Relaxed structures: Fm-3m RbF(100) on Pm-3m RbCaF3(100)

5 cells of RbF(100) on 4 of RbCaF3(100), with [031] along [010]; the film is strained by +0.4% and +0.4% in the plane and +0.1% along its normal. The learned potential PET-MAD placed the film on the substrate, for up to three pairs of terminations. DFT then relaxed up to 6 Å on each side of the interface, with the rest of the substrate held and the rest of the film rigid, and the same atoms of each slab alone.

The interface (20 Ca, 95 F and 55 Rb atoms), relaxed in r2SCAN+rVV10:
170
Lattice="8.8753 0 0 0 8.8753 0 0 0 53.76" pbc="T T F"
F 2.217 2.223 7.207
F 6.655 2.223 7.207
F 2.217 6.66 7.207
F 6.655 6.66 7.207
Rb 4.436 4.436 7.426
Rb 8.874 4.436 7.426
Rb 4.436 8.874 7.426
Rb 8.874 8.874 7.426
F 2.213 0 9.447
F 6.651 0 9.447
Ca 2.214 2.217 9.41
F 4.434 2.214 9.443
Ca 6.651 2.217 9.41
F 8.871 2.214 9.443
F 2.213 4.437 9.447
F 6.651 4.437 9.447
Ca 2.214 6.655 9.41
F 4.434 6.652 9.443
Ca 6.651 6.655 9.41
F 8.871 6.652 9.443
F 2.22 2.222 11.642
F 6.657 2.222 11.642
F 2.22 6.659 11.642
F 6.657 6.659 11.642
Rb 4.432 4.434 11.673
Rb 8.869 4.434 11.673
Rb 4.432 8.871 11.673
Rb 8.869 8.871 11.673
F 2.219 0 13.858
F 6.657 0 13.858
F 0 2.219 13.858
Ca 2.219 2.219 13.858
F 4.438 2.219 13.858
Ca 6.657 2.219 13.858
F 2.219 4.438 13.858
F 6.657 4.438 13.858
F 0 6.657 13.858
Ca 2.219 6.657 13.858
F 4.438 6.657 13.858
Ca 6.657 6.657 13.858
Rb 0 0 16.076
Rb 4.438 0 16.076
F 2.219 2.219 16.076
F 6.657 2.219 16.076
Rb 0 4.438 16.076
Rb 4.438 4.438 16.076
F 2.219 6.657 16.076
F 6.657 6.657 16.076
F 2.219 0 18.295
F 6.657 0 18.295
F 0 2.219 18.295
Ca 2.219 2.219 18.295
F 4.438 2.219 18.295
Ca 6.657 2.219 18.295
F 2.219 4.438 18.295
F 6.657 4.438 18.295
F 0 6.657 18.295
Ca 2.219 6.657 18.295
F 4.438 6.657 18.295
Ca 6.657 6.657 18.295
Rb 0 0 20.514
Rb 4.438 0 20.514
F 2.219 2.219 20.514
F 6.657 2.219 20.514
Rb 0 4.438 20.514
Rb 4.438 4.438 20.514
F 2.219 6.657 20.514
F 6.657 6.657 20.514
F 2.219 0 22.733
F 6.657 0 22.733
F 0 2.219 22.733
Ca 2.219 2.219 22.733
F 4.438 2.219 22.733
Ca 6.657 2.219 22.733
F 2.219 4.438 22.733
F 6.657 4.438 22.733
F 0 6.657 22.733
Ca 2.219 6.657 22.733
F 4.438 6.657 22.733
Ca 6.657 6.657 22.733
Rb 4.448 0.019 24.901
F 6.859 2.255 24.944
Rb 0.005 4.426 24.901
Rb 4.418 4.441 24.894
Rb -0.001 0.015 24.987
F 2.276 2.058 24.95
F 2.038 6.567 24.953
F 6.597 6.886 24.951
F 4.609 2.3 26.927
F 6.526 4.615 26.897
F 2.318 4.272 27.031
F 4.269 6.595 27.007
Ca 2.423 2.058 27.144
Ca 6.817 2.438 27.13
Ca 2.061 6.462 27.145
Ca 6.46 6.821 27.141
F 6.655 0.173 27.238
F 0.167 2.293 27.181
F 8.71 6.599 27.224
F 2.256 8.712 27.178
Rb 4.484 4.48 29.015
F 3.112 2.102 29.44
F 6.883 3.132 29.424
F 2.076 5.868 29.474
F 5.855 6.912 29.468
Rb 0.661 3.012 29.776
Rb 2.979 8.36 29.782
Rb 6.425 0.616 29.901
Rb 8.432 6.481 29.905
F 0.244 0.22 30.099
Rb 3.599 2.019 32.429
Rb 7.11 3.672 32.47
Rb 1.966 5.539 32.495
Rb 5.469 7.163 32.527
F 6.256 1 32.587
F 0.941 2.94 32.561
F 4.535 4.591 32.567
F 8.132 6.329 32.595
F 2.868 8.186 32.564
Rb 0.167 0.212 32.677
F 0.109 0.169 35.337
Rb 6.322 1.057 35.337
F 3.659 1.944 35.337
Rb 0.996 2.832 35.337
F 7.209 3.72 35.337
Rb 4.546 4.607 35.337
F 1.884 5.495 35.337
Rb 8.097 6.382 35.337
F 5.434 7.27 35.337
Rb 2.771 8.157 35.337
Rb 0.109 0.169 38.133
F 6.322 1.057 38.133
Rb 3.659 1.944 38.133
F 0.996 2.832 38.133
Rb 7.209 3.72 38.133
F 4.546 4.607 38.133
Rb 1.884 5.495 38.133
F 8.097 6.382 38.133
Rb 5.434 7.27 38.133
F 2.771 8.157 38.133
F 0.109 0.169 40.93
Rb 6.322 1.057 40.93
F 3.659 1.944 40.93
Rb 0.996 2.832 40.93
F 7.209 3.72 40.93
Rb 4.546 4.607 40.93
F 1.884 5.495 40.93
Rb 8.097 6.382 40.93
F 5.434 7.27 40.93
Rb 2.771 8.157 40.93
Rb 0.118 0.178 43.723
Rb 3.668 1.953 43.723
Rb 7.219 3.728 43.723
Rb 1.893 5.503 43.723
Rb 5.444 7.278 43.723
F 6.319 1.06 43.753
F 0.994 2.835 43.753
F 4.544 4.61 43.753
F 8.094 6.386 43.753
F 2.769 8.161 43.753
F 0.106 0.169 46.474
Rb 6.321 1.058 46.525
F 3.656 1.944 46.474
Rb 0.996 2.833 46.525
F 7.207 3.719 46.474
Rb 4.546 4.608 46.525
F 1.881 5.494 46.474
Rb 8.096 6.383 46.525
F 5.431 7.269 46.474
Rb 2.771 8.158 46.525

The strained slab of Fm-3m RbF(100) alone (35 F and 35 Rb atoms), relaxed in r2SCAN+rVV10:
70
Lattice="8.8753 0 0 0 8.8753 0 0 0 30.24" pbc="T T F"
Rb 6.325 1.066 6.727
Rb 1 2.841 6.727
Rb 4.55 4.616 6.727
Rb 8.1 6.391 6.727
Rb 2.775 8.166 6.727
F 0.11 0.179 6.78
F 3.66 1.954 6.78
F 7.21 3.729 6.78
F 1.885 5.504 6.78
F 5.435 7.279 6.78
Rb 0.113 0.178 9.535
F 6.322 1.066 9.504
Rb 3.663 1.953 9.535
F 0.997 2.841 9.504
Rb 7.213 3.728 9.535
F 4.547 4.616 9.504
Rb 1.888 5.503 9.535
F 8.098 6.391 9.504
Rb 5.438 7.278 9.535
F 2.772 8.166 9.504
F 0.114 0.177 12.325
Rb 6.326 1.065 12.325
F 3.664 1.952 12.325
Rb 1.001 2.84 12.325
F 7.214 3.727 12.325
Rb 4.551 4.615 12.325
F 1.889 5.502 12.325
Rb 8.101 6.39 12.325
F 5.439 7.277 12.325
Rb 2.776 8.165 12.325
Rb 0.114 0.177 15.122
F 6.326 1.065 15.122
Rb 3.664 1.952 15.122
F 1.001 2.84 15.122
Rb 7.214 3.727 15.122
F 4.551 4.615 15.122
Rb 1.889 5.502 15.122
F 8.101 6.39 15.122
Rb 5.439 7.277 15.122
F 2.776 8.165 15.122
F 0.114 0.177 17.918
Rb 6.326 1.065 17.918
F 3.664 1.952 17.918
Rb 1.001 2.84 17.918
F 7.214 3.727 17.918
Rb 4.551 4.615 17.918
F 1.889 5.502 17.918
Rb 8.101 6.39 17.918
F 5.439 7.277 17.918
Rb 2.776 8.165 17.918
Rb 0.123 0.186 20.711
F 6.324 1.068 20.741
Rb 3.673 1.961 20.711
F 0.998 2.843 20.741
Rb 7.223 3.736 20.711
F 4.548 4.618 20.741
Rb 1.898 5.511 20.711
F 8.099 6.393 20.741
Rb 5.448 7.286 20.711
F 2.773 8.168 20.741
F 0.111 0.176 23.462
Rb 6.326 1.065 23.513
F 3.661 1.952 23.462
Rb 1 2.841 23.513
F 7.211 3.727 23.462
Rb 4.551 4.616 23.513
F 1.886 5.502 23.462
Rb 8.101 6.391 23.513
F 5.436 7.277 23.462
Rb 2.776 8.166 23.513

The interface (20 Ca, 95 F and 55 Rb atoms), relaxed in r2SCAN+rVV10:
170
Lattice="8.8753 0 0 0 8.8753 0 0 0 53.76" pbc="T T F"
F 2.211 0 7.19
F 6.649 0 7.19
Ca 2.216 2.218 7.2
F 4.434 2.216 7.195
Ca 6.653 2.218 7.2
F 8.872 2.216 7.195
F 2.211 4.437 7.19
F 6.649 4.437 7.19
Ca 2.216 6.655 7.2
F 4.434 6.654 7.195
Ca 6.653 6.655 7.2
F 8.872 6.654 7.195
Rb 4.434 0 9.337
Rb 8.872 0 9.337
Rb 4.434 4.438 9.337
Rb 8.872 4.438 9.337
F 2.22 2.219 9.358
F 6.658 2.219 9.358
F 2.22 6.656 9.358
F 6.658 6.656 9.358
F 2.219 0 11.58
F 6.657 0 11.58
F 0 2.219 11.58
Ca 2.219 2.219 11.58
F 4.438 2.219 11.58
Ca 6.657 2.219 11.58
F 2.219 4.438 11.58
F 6.657 4.438 11.58
F 0 6.657 11.58
Ca 2.219 6.657 11.58
F 4.438 6.657 11.58
Ca 6.657 6.657 11.58
Rb 0 0 13.799
Rb 4.438 0 13.799
F 2.219 2.219 13.799
F 6.657 2.219 13.799
Rb 0 4.438 13.799
Rb 4.438 4.438 13.799
F 2.219 6.657 13.799
F 6.657 6.657 13.799
F 2.219 0 16.018
F 6.657 0 16.018
F 0 2.219 16.018
Ca 2.219 2.219 16.018
F 4.438 2.219 16.018
Ca 6.657 2.219 16.018
F 2.219 4.438 16.018
F 6.657 4.438 16.018
F 0 6.657 16.018
Ca 2.219 6.657 16.018
F 4.438 6.657 16.018
Ca 6.657 6.657 16.018
Rb 0 0 18.236
Rb 4.438 0 18.236
F 2.219 2.219 18.236
F 6.657 2.219 18.236
Rb 0 4.438 18.236
Rb 4.438 4.438 18.236
F 2.219 6.657 18.236
F 6.657 6.657 18.236
F 2.219 0 20.455
F 6.657 0 20.455
F 0 2.219 20.455
Ca 2.219 2.219 20.455
F 4.438 2.219 20.455
Ca 6.657 2.219 20.455
F 2.219 4.438 20.455
F 6.657 4.438 20.455
F 0 6.657 20.455
Ca 2.219 6.657 20.455
F 4.438 6.657 20.455
Ca 6.657 6.657 20.455
Rb 4.481 4.416 22.593
Rb 8.842 4.492 22.609
F 2.227 2.106 22.657
F 6.738 2.297 22.676
F 2.084 6.71 22.672
F 6.712 6.676 22.692
Rb 4.44 8.826 22.652
Rb 8.838 8.848 22.652
F 4.401 6.334 24.62
F 6.39 0.063 24.803
Ca 2.281 2.185 24.845
F 4.49 2.485 24.812
F 1.958 4.384 24.759
Ca 6.722 2.272 24.905
F 6.997 4.495 24.9
Ca 2.204 6.6 24.892
F 0.061 1.916 24.994
Ca 6.601 6.709 24.967
F 8.851 6.974 24.999
F 2.55 8.829 24.997
Rb 4.295 4.523 26.892
Rb 4.652 0.428 27
Rb 0.094 4.1 26.957
Rb 0.624 8.784 27.045
F 2.36 2.233 27.065
F 6.611 2.457 27.126
F 2.102 6.343 27.108
F 5.975 6.832 27.096
F 0.101 3.031 29.705
Rb 6.368 3.709 29.723
F 3.754 4.614 29.731
Rb 4.678 7.149 29.679
F 1.631 8.421 29.703
F 5.229 0.99 29.776
Rb 2.672 2.075 29.801
Rb 1.147 5.737 29.797
Rb 7.85 0.301 29.932
F 7.35 6.419 29.967
Rb 0.094 2.948 32.548
F 6.304 3.732 32.538
F 4.516 7.308 32.505
Rb 1.858 8.256 32.529
F 8.043 0.272 32.592
Rb 5.342 1.101 32.576
F 2.72 2.029 32.601
Rb 3.671 4.655 32.562
F 1.035 5.587 32.573
Rb 7.207 6.415 32.619
Rb 8.072 0.23 35.358
F 5.41 1.117 35.358
Rb 2.747 2.005 35.358
F 0.084 2.892 35.358
Rb 6.297 3.78 35.358
F 3.634 4.667 35.358
Rb 0.972 5.555 35.358
F 7.185 6.442 35.358
Rb 4.522 7.33 35.358
F 1.859 8.217 35.358
F 8.072 0.23 38.154
Rb 5.41 1.117 38.154
F 2.747 2.005 38.154
Rb 0.084 2.892 38.154
F 6.297 3.78 38.154
Rb 3.634 4.667 38.154
F 0.972 5.555 38.154
Rb 7.185 6.442 38.154
F 4.522 7.33 38.154
Rb 1.859 8.217 38.154
Rb 8.072 0.23 40.951
F 5.41 1.117 40.951
Rb 2.747 2.005 40.951
F 0.084 2.892 40.951
Rb 6.297 3.78 40.951
F 3.634 4.667 40.951
Rb 0.972 5.555 40.951
F 7.185 6.442 40.951
Rb 4.522 7.33 40.951
F 1.859 8.217 40.951
Rb 5.419 1.126 43.744
Rb 0.094 2.901 43.744
Rb 3.644 4.676 43.744
Rb 7.194 6.451 43.744
Rb 1.869 8.226 43.744
F 8.069 0.233 43.774
F 2.744 2.008 43.774
F 6.294 3.783 43.774
F 0.969 5.558 43.774
F 4.519 7.333 43.774
Rb 8.072 0.23 46.546
F 5.407 1.116 46.494
Rb 2.747 2.006 46.546
F 0.082 2.891 46.494
Rb 6.297 3.78 46.546
F 3.632 4.667 46.494
Rb 0.971 5.556 46.546
F 7.182 6.442 46.494
Rb 4.521 7.331 46.546
F 1.857 8.217 46.494
